Relaxed structures from a DFT study of these cases:
- a regular As-As bond with added F near the interface of Al2O3 on As-terminated In0.5Ga0.5As(001)
- a regular As-As bond near the interface of Al2O3 on As-terminated In0.5Ga0.5As(001)

They can include metastable forms and reference structures, such as a clean host or a free molecule. Learned potentials proposed many of the starting structures, and made any amorphous part.

A periodic cell (Al58As56FGa24H4In24O81, charge +3), relaxed in r2SCAN:
248
Lattice="11.849 0 0 0 11.7451 0 -0.5169 -0.4714 31.2563" pbc="T T T"
As 7.98 2.077 0.225
As 4.131 4.722 0.197
As 0.59 6.508 0.234
As 8.297 7.784 0.193
As 0.918 0.682 0.279
As 10.611 4.81 0.304
H 5.209 5.771 0.423
As 9.716 9.783 0.614
As 3.739 9.457 0.978
In 6.229 8.925 1.36
In 11.803 2.799 1.531
In 5.696 2.964 1.587
Ga 8.578 0.079 1.727
Ga 2.437 5.747 1.678
Ga 9.066 5.924 1.831
In 11.735 8.552 1.789
Ga 2.545 11.609 1.861
As 3.83 7.564 2.72
As 4.117 1.404 3.032
As 7.348 4.482 2.982
As 10.052 1.521 3.083
As 1.386 4.211 3.234
As 7.339 10.293 3.245
As 1.22 10.189 3.323
As 10.141 7.332 3.459
Ga 8.625 2.934 4.55
In 5.783 5.909 4.515
In 5.624 -0.027 4.632
Ga 2.827 2.855 4.622
Ga 2.664 8.765 4.645
In 11.494 0.034 4.672
In 11.682 5.692 4.748
Ga 8.716 8.83 4.742
As 7.271 1.454 6.025
As 4.147 4.437 5.986
As 1.406 1.408 6.061
As 9.966 4.301 6.12
As 1.394 7.26 6.118
As 7.266 7.357 6.088
As 4.05 10.223 6.08
As 10.021 10.28 6.193
In 11.627 2.841 7.549
In 5.712 2.936 7.525
Ga 2.759 5.816 7.537
Ga 2.702 -0.061 7.577
Ga 8.602 -0.005 7.558
Ga 8.616 5.812 7.561
In 11.629 8.741 7.593
In 5.647 8.788 7.571
As 10.004 1.394 9.004
As 4.088 1.452 8.983
As 1.363 4.365 8.964
As 4.093 7.261 8.998
As 9.971 7.291 9.023
As 7.245 10.265 8.998
As 7.267 4.364 9.055
As 1.349 10.223 9.062
Ga 2.712 2.919 10.446
In 11.552 -0.076 10.523
In 5.672 -0.025 10.492
Ga 8.665 2.854 10.463
In 5.636 5.82 10.525
In 11.563 5.761 10.458
Ga 2.721 8.696 10.462
Ga 8.571 8.776 10.474
As 1.305 1.487 11.873
As 1.332 7.223 11.901
As 4.112 10.152 11.885
As 7.298 1.419 11.963
As 4.047 4.345 11.993
As 10.005 4.27 11.951
As 7.229 7.297 11.96
As 9.9 10.226 11.974
Ga 2.704 -0.056 13.17
Ga 8.575 5.739 13.331
In 11.512 8.644 13.299
In 5.739 2.918 13.428
Ga 8.617 -0.012 13.52
In 11.59 2.843 13.506
Ga 2.605 5.757 13.458
In 5.658 8.737 13.506
As 1.169 10.36 14.499
As 4.106 1.309 14.623
As 9.988 7.093 14.749
As 3.901 7.327 14.903
As 1.299 4.301 15.045
As 7.268 4.413 14.953
As 7.236 10.198 15.042
As 9.994 1.425 15.059
Ga 2.519 9.06 16.024
Ga 2.81 2.654 16.187
Ga 8.878 8.652 16.266
In 5.472 -0.075 16.397
In 5.474 5.767 16.399
In 11.534 11.467 16.37
Ga 8.623 2.976 16.5
In 11.437 5.748 16.497
As 6.93 7.674 17.407
As 0.653 8.001 17.356
As 1.845 0.737 17.586
As 4.5 3.637 17.613
H 8.35 0.315 17.683
As 3.42 10.622 17.674
As 7.262 1.371 17.781
As 10.6 9.505 17.852
As 9.925 4.457 18.231
H 1.139 7.846 18.781
Al 3.041 3.939 19.435
F 4.884 9.302 19.58
O 9.649 -0.292 19.747
O 1.413 4.621 19.788
Al 6.248 8.044 19.777
O 0.027 1.921 19.942
Al -0.169 3.718 19.871
O 6.864 6.21 19.934
Al 1.607 1.013 20.029
Al 8.657 5.871 19.97
Al 7.459 1.643 20.246
O 9.465 7.354 20.244
O 4.597 0.238 20.312
O 7.104 9.468 20.298
O 2.83 2.376 20.397
Al 10.422 1.011 20.509
O 9.135 2.272 20.535
O 3.834 5.101 20.591
Al 8.431 10.558 20.564
O 6.064 2.69 20.742
Al 5.646 10.647 20.663
Al 4.487 1.821 20.832
O 7.182 0.048 20.971
Al 5.451 5.774 20.983
Al 2.116 5.771 21.098
O 1.277 -0.174 21.244
O 5.24 7.489 21.229
O 8.677 4.93 21.545
O 2.583 7.434 21.482
O 11.142 3.829 21.595
Al 10.048 8.145 21.64
O 0.371 6.332 21.733
O -0.15 8.881 21.886
O 9.293 9.778 21.894
Al 9.326 3.321 21.991
O 4.761 10.01 22.138
Al 3.979 8.365 22.152
O 10.583 0.689 22.283
O 6.23 5.074 22.439
Al 0.814 10.358 22.366
O 4.347 2.578 22.524
Al 6.161 3.271 22.477
Al 1.106 7.779 22.499
O 1.985 4.696 22.561
O 7.799 2.524 22.654
Al 0.172 4.91 22.702
Al 7.934 5.863 22.907
Al 2.74 3.204 22.971
O 9.298 7.112 22.967
O 2.111 9.33 23.053
Al 9.856 10.773 23.213
Al 11.423 1.802 23.376
O 1.272 2.349 23.401
Al 4.857 10.936 23.65
O 10.119 2.98 23.671
O 5.949 0.71 23.76
O 4.068 7.663 23.842
O -0.307 10.687 23.82
O 8.565 -0.055 23.99
Al 7.562 1.389 23.978
O 3.592 0.446 24.215
O 6.075 3.132 24.325
O 7.112 7.018 24.261
O 1.168 7.366 24.256
O 8.316 4.812 24.384
O -0.37 5.113 24.411
O 6.195 9.975 24.442
Al 4.69 1.87 24.488
Al 8.862 7.66 24.599
O 9.146 9.38 24.577
O 3.259 3.238 24.725
Al 2.615 8.534 24.686
Al 5.424 7.167 24.839
Al 9.951 4.259 24.918
O 3.832 9.91 24.96
Al 7.802 10.395 24.976
O -0.067 1.339 25.075
Al 6.673 4.597 25.104
Al 1.52 2.282 25.313
O 5.119 5.465 25.339
Al -0.072 -0.378 25.423
Al 0.744 6.113 25.456
Al 3.071 -0.382 25.761
O 7.989 1.606 25.769
Al 3.612 4.587 25.874
O 9.693 6.917 25.914
O 2.42 5.82 26.009
O 1.403 10.628 25.993
Al 5.395 9.82 26.062
O 5.011 1.823 26.3
O 2.485 1.201 26.37
O 1.008 3.54 26.365
O 5.408 8.065 26.4
O 10.397 -0.052 26.54
O 9.886 3.409 26.46
O 2.293 8.345 26.46
Al 9.63 1.605 26.572
O 7.194 10.265 26.63
Al 6.636 2.24 26.726
O 6.839 4.013 26.745
O 4.419 10.972 27.043
O 0.283 6.616 27.174
Al 10.376 7.649 27.339
O 11.219 9.212 27.371
O 3.612 3.75 27.474
Al 1.203 9.459 27.451
Al 3.59 1.934 27.569
Al 2.236 6.874 27.565
Al 1.155 3.518 28.083
Al 5.26 7.538 28.101
Al 10.75 10.809 28.064
O 8.581 8.359 28.182
Al 7.815 9.94 28.249
Al 9.741 3.638 28.304
Al 6.79 4.756 28.338
O 3.919 6.416 28.273
O 9.462 1.847 28.367
O 6.967 1.885 28.39
O 6.657 6.511 28.456
O 0.612 11.044 28.47
O 1.957 2.029 28.735
O -0.453 4.065 28.684
O 1.795 5.173 28.708
O 8.486 4.815 28.756
O 10.271 6.687 28.843
O 1.844 8.333 28.811
O 9.149 11.03 28.781
Al 4.825 11.091 28.786
O 4.516 1.217 28.958
Al 3.682 4.775 28.987
Al -0.016 5.796 28.962
Al 8.455 6.762 29.049
O 4.754 8.992 28.986
O 6.636 11.009 29.091
Al 8.101 0.736 29.203
O 5.495 3.993 29.247
Al 1.678 0.367 29.477
O 3.1 10.89 29.511
Al 5.764 2.249 29.667
Al 3.124 9.1 29.75
H 9.611 9.511 30.441

A periodic cell (Al58As56FGa24H4In24O81, net moment 1 μB), relaxed in r2SCAN:
248
Lattice="11.849 0 0 0 11.7451 0 -0.5169 -0.4714 31.2563" pbc="T T T"
As 0.9 0.721 0.217
As 4.141 4.729 0.218
As 7.972 2.1 0.266
As 8.103 7.732 0.271
As 10.633 4.834 0.416
H 5.247 5.751 0.428
As 0.658 6.497 0.513
As 3.449 9.335 0.625
As 9.583 9.695 0.655
In 11.793 2.748 1.555
In 5.773 8.72 1.551
Ga 2.627 11.455 1.586
Ga 8.512 0.011 1.744
In 5.709 2.938 1.673
Ga 2.611 5.72 1.907
Ga 8.986 5.934 1.867
In 11.673 8.604 1.886
As 4.082 1.303 2.984
As 10.071 1.388 3.106
As 7.365 4.415 3.105
As 4.167 7.197 3.183
As 7.231 10.179 3.199
As 1.404 4.11 3.288
As 1.374 10.132 3.29
As 10.116 7.283 3.514
Ga 8.667 2.832 4.557
In 5.625 11.669 4.616
Ga 2.832 2.717 4.654
In 5.694 5.714 4.677
Ga 2.781 8.645 4.659
Ga 8.627 8.752 4.749
In 11.567 11.615 4.652
In 11.699 5.636 4.76
As 7.291 1.367 6.049
As 1.4 1.292 6.101
As 4.145 4.201 6.139
As 9.994 4.229 6.137
As 1.425 7.191 6.14
As 7.264 7.226 6.138
As 4.085 10.169 6.117
As 10.011 10.181 6.18
Ga 8.632 -0.086 7.558
In 5.739 2.773 7.62
In 11.647 2.77 7.556
Ga 2.768 5.708 7.555
Ga 8.645 5.749 7.576
In 5.678 8.707 7.585
In 11.634 8.656 7.588
Ga 2.723 11.595 7.609
As 10.025 1.327 9.016
As 1.375 4.279 9.003
As 4.105 7.185 9.011
As 7.276 10.189 9.023
As 4.106 1.322 9.072
As 7.299 4.289 9.072
As 10.004 7.208 9.055
As 1.363 10.13 9.076
In 11.584 -0.141 10.517
Ga 2.74 2.847 10.476
Ga 8.696 2.8 10.474
In 11.594 5.692 10.488
In 5.671 5.758 10.524
Ga 2.745 8.62 10.48
Ga 8.612 8.71 10.484
In 5.71 -0.131 10.553
As 1.328 1.418 11.895
As 1.357 7.153 11.925
As 4.136 10.057 11.937
As 7.334 1.383 11.971
As 10.035 4.204 11.986
As 4.082 4.294 12.006
As 7.262 7.234 11.973
As 9.947 10.169 11.975
Ga 2.734 -0.111 13.185
Ga 8.616 5.693 13.346
In 11.549 8.602 13.31
In 5.779 2.883 13.441
Ga 8.655 -0.053 13.493
In -0.211 2.792 13.535
Ga 2.664 5.726 13.47
In 5.709 8.663 13.549
As 1.217 10.293 14.534
As 4.155 1.256 14.627
As 10.017 7.065 14.77
As 3.955 7.235 14.944
As 7.286 4.403 14.985
As 7.353 10.195 14.967
As 10.048 1.371 15.083
As 1.363 4.241 15.066
Ga 2.621 9.033 16.035
Ga 2.871 2.579 16.215
Ga 8.877 8.65 16.25
In 5.54 -0.174 16.337
In -0.237 11.426 16.411
Ga 8.636 2.928 16.468
In 5.489 5.733 16.483
In 11.519 5.741 16.472
As 0.718 7.981 17.372
As 6.978 7.659 17.477
As 1.962 0.636 17.622
H 8.375 0.313 17.703
As 4.557 3.557 17.651
As 3.57 10.512 17.723
As 7.269 1.353 17.765
As 10.63 9.446 17.863
As 10.006 4.467 18.238
H 1.18 7.79 18.802
Al 3.068 3.935 19.419
O 1.451 4.633 19.747
O 9.585 -0.267 19.752
O 6.896 5.828 19.804
O 0.026 1.918 19.883
Al -0.119 3.715 19.858
Al 6.948 7.816 19.938
Al 1.617 1.012 20.027
Al 8.652 5.68 19.965
O 6.925 9.593 20.089
Al 7.441 1.684 20.221
F 4.293 9.261 20.166
O 4.474 0.272 20.337
O 2.803 2.411 20.436
O 8.794 7.452 20.41
Al 10.411 1.029 20.479
O 9.123 2.306 20.518
Al 8.283 10.655 20.514
O 3.869 5.122 20.561
O 6.056 2.721 20.746
Al 5.48 10.643 20.651
Al 4.473 1.862 20.847
Al 5.524 5.703 20.91
O 7.085 0.124 20.967
Al 2.171 5.808 21.046
O 1.152 -0.147 21.222
O 5.617 7.437 21.202
O 2.665 7.47 21.405
O 11.193 3.808 21.588
O 8.789 4.941 21.6
O 0.404 6.367 21.583
Al 9.857 8.229 21.665
Al 4.199 8.411 21.842
O -0.291 8.879 21.824
O 9.114 9.848 21.875
Al 9.352 3.292 22.015
O 4.902 10.067 22.245
O 10.538 0.751 22.264
Al 0.668 10.393 22.341
O 6.284 5.067 22.42
Al 1.125 7.845 22.352
O 4.356 2.641 22.527
Al 6.173 3.279 22.493
O 1.997 4.745 22.517
Al 0.19 4.983 22.624
O 7.812 2.54 22.668
Al 7.948 5.875 22.915
Al 2.741 3.255 22.96
O 9.298 7.152 22.998
O 1.963 9.412 22.996
Al 9.74 10.812 23.216
Al 11.434 1.839 23.351
O 1.279 2.394 23.387
O 10.126 3.001 23.682
O 4.124 7.756 23.661
Al 4.885 11.007 23.701
O 5.94 0.793 23.803
O 11.424 10.716 23.799
Al 7.539 1.468 24.041
O 8.541 0.019 24.064
O 1.256 7.316 24.06
O 3.591 0.529 24.206
O 7.098 7.023 24.241
O 6.101 3.188 24.339
O -0.381 5.172 24.321
O 8.339 4.845 24.388
Al 4.68 1.947 24.519
Al 2.645 8.582 24.515
O 9.088 9.42 24.547
O 6.213 10.068 24.509
Al 8.809 7.698 24.633
O 3.254 3.305 24.713
Al 5.387 7.218 24.748
Al 9.978 4.296 24.91
O 3.812 9.97 24.916
O -0.062 1.37 25.044
Al 6.685 4.678 25.102
Al 7.803 10.462 25.075
Al 1.502 2.333 25.301
O 5.109 5.513 25.282
Al 0.818 6.145 25.301
Al -0.141 -0.332 25.399
Al 3.053 -0.313 25.725
O 7.939 1.677 25.828
Al 3.632 4.641 25.868
O 2.45 5.871 25.95
O 1.367 10.733 25.932
O 9.568 6.961 25.981
Al 5.372 9.849 26.076
O 4.976 1.982 26.327
O 0.96 3.618 26.311
O 5.364 8.083 26.321
O 2.248 8.416 26.287
O 2.477 1.276 26.357
O 10.318 -0.002 26.505
O 9.887 3.46 26.463
Al 9.582 1.66 26.607
O 7.186 10.249 26.704
Al 6.602 2.355 26.781
O 6.839 4.121 26.753
O 0.3 6.72 26.901
O 4.462 11.124 26.938
Al 10.589 7.546 27.262
O 11.164 9.241 27.277
Al 1.158 9.53 27.318
O 3.525 3.856 27.495
Al 2.16 6.974 27.464
Al 3.531 2.035 27.589
Al 1.124 3.642 28.033
Al 5.236 7.607 28.047
Al 10.659 10.812 28.025
O 3.86 6.515 28.234
Al 9.722 3.704 28.312
O 9.425 1.924 28.38
O 6.946 2.034 28.446
Al 6.784 4.854 28.355
O 6.626 6.588 28.439
O 8.468 8.458 28.435
Al 7.74 10.01 28.362
O 0.507 11.115 28.38
O 1.81 8.442 28.642
O 1.891 2.129 28.681
O -0.475 4.092 28.733
O 1.696 5.303 28.72
Al 4.795 11.236 28.699
O 8.49 4.904 28.776
O 4.741 9.144 28.794
O 9.1 11.115 28.794
O 10.37 6.742 28.853
O 4.496 1.347 28.952
Al 3.64 4.9 29.002
Al 8.472 6.842 29.125
O 6.586 11.176 29.091
Al 8.05 0.82 29.235
O 5.458 4.109 29.237
O 3.018 11.042 29.226
Al 1.578 0.444 29.37
Al -0.061 5.729 29.368
Al 3.089 9.269 29.577
Al 5.719 2.371 29.721
H 9.507 9.415 30.487

A periodic cell (Al58As56FGa24H4In24O81, net moment 1 μB), relaxed in r2SCAN:
248
Lattice="11.849 0 0 0 11.7451 0 -0.5169 -0.4714 31.2563" pbc="T T T"
As 0.94 0.73 0.216
As 7.97 2.086 0.205
As 4.162 4.717 0.199
As 8.116 7.721 0.253
As 10.65 4.824 0.403
H 5.268 5.739 0.41
As 0.676 6.487 0.503
As 3.488 9.349 0.624
As 9.601 9.683 0.633
In 11.809 2.745 1.559
In 5.803 8.71 1.555
Ga 2.66 11.459 1.594
Ga 8.531 -0.002 1.723
In 5.737 2.931 1.656
Ga 2.635 5.702 1.898
Ga 9.008 5.924 1.858
In 11.692 8.596 1.88
As 4.119 1.295 2.996
As 10.087 1.373 3.103
As 7.392 4.398 3.106
As 4.19 7.182 3.183
As 7.263 10.165 3.206
As 1.427 4.1 3.294
As 1.399 10.121 3.29
As 10.139 7.271 3.512
Ga 8.69 2.813 4.57
In 5.655 11.65 4.63
Ga 2.857 2.702 4.665
In 5.719 5.698 4.683
Ga 2.804 8.628 4.667
In 11.588 11.598 4.657
In 11.722 5.625 4.769
Ga 8.655 8.733 4.762
As 1.428 1.269 6.117
As 7.322 1.344 6.073
As 4.119 10.142 6.138
As 4.176 4.18 6.157
As 10.025 4.207 6.155
As 1.454 7.169 6.16
As 7.296 7.199 6.158
As 10.044 10.158 6.199
Ga 8.666 -0.113 7.586
In 5.766 2.748 7.645
In 11.678 2.747 7.582
Ga 2.797 5.679 7.581
Ga 8.677 5.721 7.608
In 11.664 8.63 7.615
In 5.713 8.678 7.614
Ga 2.753 11.567 7.632
As 10.061 1.298 9.05
As 1.41 4.245 9.043
As 4.143 7.146 9.044
As 4.141 1.289 9.107
As 7.332 4.254 9.109
As 10.043 7.176 9.094
As 1.401 10.095 9.111
As 7.318 10.156 9.059
Ga 2.772 2.805 10.522
Ga 8.729 2.764 10.518
In 11.635 5.66 10.537
Ga 2.785 8.578 10.518
Ga 8.654 8.677 10.532
In 5.7 5.713 10.571
In 5.752 11.579 10.592
In 11.621 11.573 10.553
As 7.377 1.339 12.029
As 1.369 1.369 11.953
As 10.069 4.169 12.032
As 1.416 7.104 11.983
As 7.291 7.199 12.015
As 4.182 10.012 11.976
As 9.998 10.134 12.032
As 4.118 4.241 12.067
Ga 2.78 -0.17 13.239
Ga 8.643 5.66 13.392
In 11.621 8.575 13.36
In 5.812 2.827 13.508
Ga 8.704 -0.095 13.563
In -0.18 2.749 13.583
Ga 2.714 5.671 13.555
In 5.738 8.615 13.606
As 1.317 10.221 14.629
As 4.21 1.167 14.703
As 10.072 7.032 14.792
As 7.322 4.355 15.035
As 4.021 7.174 15.046
As 7.384 10.14 15.037
As 1.394 4.172 15.139
As 10.091 1.335 15.154
Ga 2.665 8.933 16.178
Ga 2.914 2.484 16.277
Ga 8.964 8.621 16.283
In 5.583 -0.245 16.449
Ga 8.69 2.924 16.548
In 11.504 5.665 16.52
In -0.165 11.386 16.456
In 5.595 5.701 16.595
As 0.723 7.901 17.448
As 7.145 7.616 17.611
As 2.043 0.523 17.728
As 4.539 3.526 17.733
H 8.385 0.307 17.769
As 7.278 1.342 17.817
As 10.678 9.429 17.903
As 3.668 10.377 17.899
As 9.884 4.491 18.239
H 1.159 7.713 18.886
Al 2.942 3.97 19.387
O 9.589 -0.251 19.723
O 1.333 4.664 19.717
O 6.724 5.851 19.727
Al -0.224 3.732 19.837
O -0.001 1.932 19.866
Al 8.531 5.894 20.022
Al 6.693 7.914 20.039
Al 1.579 1.041 20.065
O 6.819 9.708 20.089
F 10.081 7.052 20.18
O 4.546 0.401 20.326
Al 7.453 1.77 20.267
Al 10.395 1.044 20.478
O 9.141 2.334 20.504
O 2.726 2.461 20.454
O 3.729 5.153 20.519
Al 8.315 10.656 20.497
O 6.058 2.82 20.702
Al 5.648 10.921 20.749
Al 4.455 2.018 20.752
Al 5.367 5.766 20.834
O 7.168 0.181 21.045
Al 2.058 5.833 21.031
O 5.192 7.552 20.973
O 7.993 7.391 21.182
O 1.189 -0.135 21.258
O 2.545 7.513 21.393
O 8.703 4.956 21.543
O 11.144 3.825 21.581
O 0.362 6.372 21.636
Al 9.856 8.113 21.637
O 9.142 9.796 21.804
O -0.297 8.912 21.863
Al 9.307 3.361 21.986
Al 3.988 8.387 22.014
O 4.715 10.075 22.044
O 10.541 0.752 22.246
Al 0.68 10.392 22.348
Al 6.154 3.409 22.435
O 6.166 5.203 22.355
Al 1.037 7.839 22.409
O 4.337 2.705 22.468
O 1.948 4.756 22.502
O 7.759 2.563 22.585
Al 0.139 4.978 22.635
Al 7.913 6.139 22.705
Al 2.702 3.265 22.905
O 1.994 9.391 22.999
O 9.528 7.093 23.082
Al 9.749 10.736 23.189
Al 11.376 1.873 23.337
O 1.235 2.412 23.374
Al 4.785 11.003 23.607
O 5.888 0.774 23.706
O 10.055 3.028 23.655
O 4.089 7.746 23.705
O 11.436 10.74 23.795
O 8.49 -0.022 23.94
Al 7.505 1.443 23.929
O 3.542 0.545 24.135
O 7.128 7.192 24.134
O 1.216 7.334 24.122
O 6.076 3.206 24.265
O 8.287 4.953 24.295
O -0.393 5.152 24.335
Al 4.657 1.966 24.429
O 6.14 10.048 24.378
O 9.094 9.419 24.502
Al 8.882 7.678 24.615
Al 2.589 8.576 24.572
O 3.239 3.339 24.662
Al 5.44 7.251 24.724
Al 9.894 4.364 24.853
O 3.769 9.989 24.86
Al 7.747 10.426 24.947
Al 6.697 4.672 25.031
O -0.125 1.432 25.053
O 5.15 5.549 25.239
Al 1.47 2.389 25.267
Al 0.814 6.084 25.332
Al -0.149 -0.29 25.38
Al 3.022 -0.28 25.678
O 7.931 1.675 25.72
Al 3.655 4.671 25.818
O 2.48 5.911 25.941
O 1.351 10.757 25.92
O 9.566 6.954 26.01
Al 5.34 9.873 25.999
O 4.968 1.977 26.243
O 2.454 1.315 26.298
O 0.971 3.694 26.281
O 5.353 8.113 26.29
O 2.253 8.457 26.332
O 9.847 3.497 26.397
O 10.293 -0.006 26.459
Al 9.582 1.681 26.509
O 7.147 10.259 26.59
Al 6.6 2.346 26.697
O 6.836 4.113 26.688
O 0.314 6.711 26.926
O 4.43 11.136 26.877
Al 10.604 7.55 27.267
O 11.164 9.247 27.278
Al 1.151 9.568 27.342
O 3.555 3.877 27.442
Al 3.531 2.059 27.523
Al 2.159 6.995 27.477
Al 1.111 3.663 28.01
Al 5.229 7.627 28.018
Al 10.639 10.828 27.984
Al 9.706 3.716 28.235
O 3.854 6.536 28.235
O 9.418 1.931 28.293
Al 6.778 4.852 28.291
Al 7.712 10.026 28.262
O 6.936 2.038 28.369
O 6.611 6.587 28.393
O 8.421 8.472 28.391
O 0.483 11.149 28.361
O 1.884 2.148 28.633
Al 4.774 11.241 28.639
O 11.352 4.109 28.687
O 8.481 4.911 28.727
O 1.704 5.29 28.72
O 1.79 8.458 28.666
O 9.074 11.117 28.734
O 4.728 9.165 28.762
O 4.484 1.356 28.886
O 10.355 6.763 28.858
Al 3.646 4.901 28.971
O 6.567 11.191 28.994
Al 8.449 6.853 29.083
Al 8.041 0.829 29.157
O 5.462 4.11 29.196
O 3 11.051 29.184
Al 1.574 0.469 29.344
Al -0.076 5.734 29.354
Al 3.089 9.284 29.574
Al 5.719 2.368 29.658
H 9.512 9.411 30.462

A periodic cell (Al58As56FGa24H4In24O81, net moment 1 μB), relaxed in r2SCAN:
248
Lattice="11.849 0 0 0 11.7451 0 -0.5169 -0.4714 31.2563" pbc="T T T"
As 0.911 0.706 0.215
As 4.105 4.695 0.2
As 8.098 7.699 0.247
As 7.981 2.043 0.278
As 10.609 4.773 0.391
H 5.226 5.696 0.43
As 0.634 6.454 0.516
As 3.456 9.32 0.631
As 9.586 9.662 0.64
In 11.775 2.712 1.568
In 5.703 2.888 1.645
In 5.778 8.684 1.555
Ga 2.628 11.432 1.6
Ga 8.533 11.711 1.741
Ga 8.969 5.884 1.839
Ga 2.596 5.687 1.904
In 11.664 8.571 1.883
As 4.085 1.267 2.994
As 10.075 1.342 3.122
As 7.354 4.364 3.09
As 4.166 7.157 3.177
As 7.245 10.135 3.201
As 1.397 4.074 3.291
As 1.371 10.093 3.292
As 10.103 7.232 3.496
Ga 8.665 2.79 4.558
In 5.631 11.622 4.619
Ga 2.828 2.679 4.662
In 5.695 5.67 4.672
Ga 2.784 8.605 4.66
In 11.572 11.572 4.669
In 11.687 5.597 4.763
Ga 8.626 8.697 4.754
As 1.407 1.247 6.116
As 7.292 1.322 6.057
As 4.147 4.159 6.146
As 9.993 4.179 6.143
As 1.426 7.146 6.141
As 7.267 7.171 6.147
As 4.094 10.12 6.124
As 10.014 10.128 6.187
In 5.74 2.728 7.63
In 11.648 2.726 7.565
Ga 2.767 5.663 7.565
Ga 8.652 5.694 7.587
In 11.639 8.606 7.6
In 5.685 8.655 7.595
Ga 2.737 11.548 7.619
Ga 8.634 11.61 7.566
As 10.03 1.278 9.03
As 1.378 4.23 9.021
As 4.111 7.133 9.028
As 7.287 10.135 9.036
As 4.114 1.275 9.091
As 7.301 4.24 9.093
As 10.016 7.145 9.066
As 1.378 10.077 9.087
Ga 8.696 2.747 10.491
Ga 2.747 2.799 10.494
In 11.606 5.643 10.513
Ga 2.755 8.567 10.5
Ga 8.635 8.653 10.489
In 11.6 11.553 10.52
In 5.668 5.699 10.552
In 5.721 11.559 10.563
As 1.34 1.361 11.917
As 7.348 1.316 11.991
As 4.081 4.234 12.049
As 10.041 4.152 12.008
As 1.383 7.091 11.963
As 7.257 7.201 11.985
As 4.142 10.009 11.961
As 9.986 10.095 11.979
Ga 2.738 -0.168 13.22
Ga 8.606 5.653 13.34
In 11.597 8.564 13.34
Ga 8.716 -0.115 13.477
In 5.78 2.803 13.455
Ga 2.689 5.678 13.531
In -0.201 2.734 13.554
In 5.716 8.63 13.583
As 1.271 10.228 14.621
As 4.155 1.187 14.684
As 10.024 7.022 14.765
As 7.284 4.341 14.973
As 3.965 7.206 15.023
As 7.362 10.205 14.965
As 10.065 1.301 15.093
As 1.368 4.173 15.119
Ga 8.897 8.65 16.192
Ga 2.645 8.995 16.185
Ga 2.859 2.487 16.274
In 5.538 -0.225 16.423
Ga 8.692 2.912 16.447
In -0.227 11.382 16.444
In 5.496 5.618 16.469
In 11.511 5.705 16.478
F 5.741 8.895 17.138
As 0.694 7.934 17.431
As 6.973 7.62 17.479
H 8.391 0.307 17.732
As 1.954 0.571 17.733
As 4.549 3.48 17.72
As 7.289 1.351 17.774
As 10.601 9.402 17.866
As 3.59 10.478 17.91
As 9.976 4.54 18.306
H 1.099 7.711 18.875
Al 3.033 4 19.41
O 9.674 -0.195 19.726
O 1.437 4.711 19.76
O 0.037 2.013 19.919
Al -0.147 3.814 19.885
O 6.932 5.926 19.869
Al 6.972 7.883 19.932
Al 8.695 5.751 20.032
Al 1.6 1.091 20.08
O 6.93 9.686 20.079
Al 7.487 1.784 20.196
O 4.595 0.399 20.378
O 8.788 7.543 20.446
Al 10.436 1.114 20.489
O 9.152 2.379 20.542
O 2.783 2.49 20.478
O 3.856 5.2 20.538
Al 8.387 10.699 20.453
O 6.117 2.83 20.727
Al 5.717 10.908 20.728
Al 4.504 2.023 20.771
Al 5.505 5.791 20.885
O 7.218 0.199 20.994
Al 2.162 5.878 21.039
O 5.473 7.573 21.055
O 1.174 -0.067 21.29
O 2.666 7.556 21.404
O 11.197 3.868 21.631
O 0.412 6.426 21.604
O 8.787 5 21.659
Al 9.877 8.293 21.692
O -0.273 8.938 21.839
O 9.145 9.919 21.857
Al 4.168 8.364 22.017
O 4.796 10.071 22.048
Al 9.358 3.353 22.051
O 10.54 0.811 22.274
O 6.255 5.18 22.42
Al 1.113 7.896 22.38
Al 0.685 10.447 22.372
O 4.386 2.741 22.483
Al 6.186 3.376 22.477
O 2.026 4.833 22.524
O 7.81 2.609 22.673
Al 0.211 5.036 22.651
Al 2.758 3.319 22.917
Al 7.948 5.942 22.959
O 9.329 7.203 23.013
O 1.978 9.442 23.019
Al 9.754 10.919 23.192
Al 11.447 1.912 23.348
O 1.28 2.495 23.36
Al 4.817 11.023 23.61
O 5.907 0.803 23.73
O 10.119 3.045 23.713
O 4.136 7.751 23.716
O 11.424 10.763 23.802
O 8.501 0.077 24.014
Al 7.492 1.526 24.032
O 1.256 7.354 24.084
O 3.561 0.557 24.151
O 7.118 7.129 24.217
O 6.111 3.191 24.321
O -0.38 5.214 24.337
O 8.319 4.897 24.426
O 6.17 10.079 24.395
Al 4.669 1.967 24.489
O 9.088 9.489 24.519
Al 8.838 7.77 24.637
Al 2.611 8.61 24.568
O 3.274 3.343 24.686
Al 5.427 7.222 24.791
Al 9.976 4.342 24.941
O 3.798 10.001 24.857
O -0.008 1.406 25.011
Al 7.76 10.499 24.981
Al 6.695 4.637 25.15
Al 1.524 2.39 25.272
O 5.149 5.523 25.297
Al 0.828 6.158 25.324
Al -0.126 -0.281 25.398
Al 3.043 -0.278 25.698
O 7.904 1.685 25.832
Al 3.638 4.667 25.869
O 2.477 5.919 25.943
O 1.374 10.751 25.917
O 9.594 6.998 25.963
Al 5.362 9.883 26.012
O 2.483 1.315 26.322
O 4.971 1.98 26.298
O 0.982 3.681 26.284
O 5.359 8.125 26.32
O 2.268 8.456 26.324
O 10.331 0.06 26.488
O 9.872 3.481 26.478
Al 9.541 1.691 26.623
O 7.155 10.278 26.612
Al 6.578 2.329 26.827
O 6.825 4.092 26.788
O 0.308 6.757 26.905
O 4.442 11.13 26.897
Al 10.59 7.582 27.268
O 11.165 9.279 27.266
Al 1.16 9.572 27.342
O 3.534 3.877 27.485
Al 2.155 6.997 27.494
Al 3.52 2.055 27.581
Al 1.122 3.676 28.016
Al 10.656 10.851 28.005
Al 5.226 7.636 28.052
O 3.856 6.539 28.24
Al 7.731 10.023 28.278
O 9.402 1.939 28.392
Al 9.713 3.716 28.352
Al 6.773 4.864 28.376
O 6.61 6.6 28.411
O 8.454 8.465 28.357
O 0.504 11.155 28.357
O 6.924 2.034 28.488
O 1.881 2.152 28.652
O -0.474 4.117 28.714
O 1.693 5.334 28.702
O 1.788 8.465 28.662
O 9.081 11.123 28.741
Al 4.778 11.228 28.67
O 8.484 4.933 28.767
O 10.367 6.769 28.849
O 4.721 9.171 28.79
O 4.485 1.35 28.927
Al 3.642 4.917 29.01
O 6.574 11.168 29.026
Al 8.463 6.867 29.109
O 5.444 4.121 29.246
O 3.001 11.052 29.201
Al 8.027 0.807 29.252
Al 1.574 0.47 29.372
Al -0.067 5.749 29.375
Al 3.075 9.286 29.596
Al 5.682 2.377 29.761
H 9.518 9.396 30.474
